Relaxed point defects in TaMn2Se6 (P-31m)

Each is one defect in a periodic cell, named by the atoms that it adds and removes. Nearby atoms may have rearranged, and its site needn't be the most stable one. Unless it was free, the lattice is the bulk crystal's, which may come from another functional.

One Ta vacancy (Mn12Se36Ta5, net moment 37 μB), relaxed in r2SCAN:
53
Lattice="-9.326 -5.3843 0 9.326 -5.3843 0 18.6519 0 12.4284" pbc="T T T"
Mn 0 -7.233 0
Mn -6.264 -3.617 0
Mn 6.264 -3.617 0
Mn 0 -3.536 0
Mn -3.062 -1.768 0
Mn 3.062 -1.768 0
Ta -3.109 -5.384 0.171
Se -1.027 -8.99 1.32
Se -7.272 -5.384 1.32
Se -1.027 -1.779 1.32
Se 2.052 -7.215 1.434
Se 5.223 -5.384 1.434
Se 2.052 -3.554 1.434
Se 5.151 -8.922 1.499
Se -0.976 -5.384 1.499
Se 5.151 -1.847 1.499
Se 4.168 -7.219 4.707
Se 10.363 -7.181 4.7
Se 0.99 -5.384 4.707
Se 7.251 -5.384 4.7
Se 10.363 -3.588 4.7
Se 4.168 -3.55 4.707
Se 7.263 -8.957 4.758
Se 13.451 -5.384 4.758
Se 7.263 -1.812 4.758
Ta 3.109 -5.384 6.084
Mn 9.326 -8.947 6.214
Mn 6.24 -7.166 6.214
Mn 12.411 -7.166 6.214
Ta 9.326 -5.384 6.214
Mn 6.24 -3.603 6.214
Mn 12.411 -3.603 6.214
Mn 9.326 -1.822 6.214
Ta 15.543 -5.384 6.345
Se 11.388 -8.957 7.67
Se 8.289 -7.181 7.728
Se 14.484 -7.219 7.721
Se 5.201 -5.384 7.67
Se 11.4 -5.384 7.728
Se 17.662 -5.384 7.721
Se 8.289 -3.588 7.728
Se 14.484 -3.55 7.721
Se 11.388 -1.812 7.67
Se 13.501 -8.922 10.929
Se 19.628 -5.384 10.929
Se 13.501 -1.847 10.929
Se 16.6 -7.215 10.994
Se 13.429 -5.384 10.994
Se 16.6 -3.554 10.994
Se 19.679 -8.99 11.109
Se 25.923 -5.384 11.109
Se 19.679 -1.779 11.109
Ta 21.761 -5.384 12.258
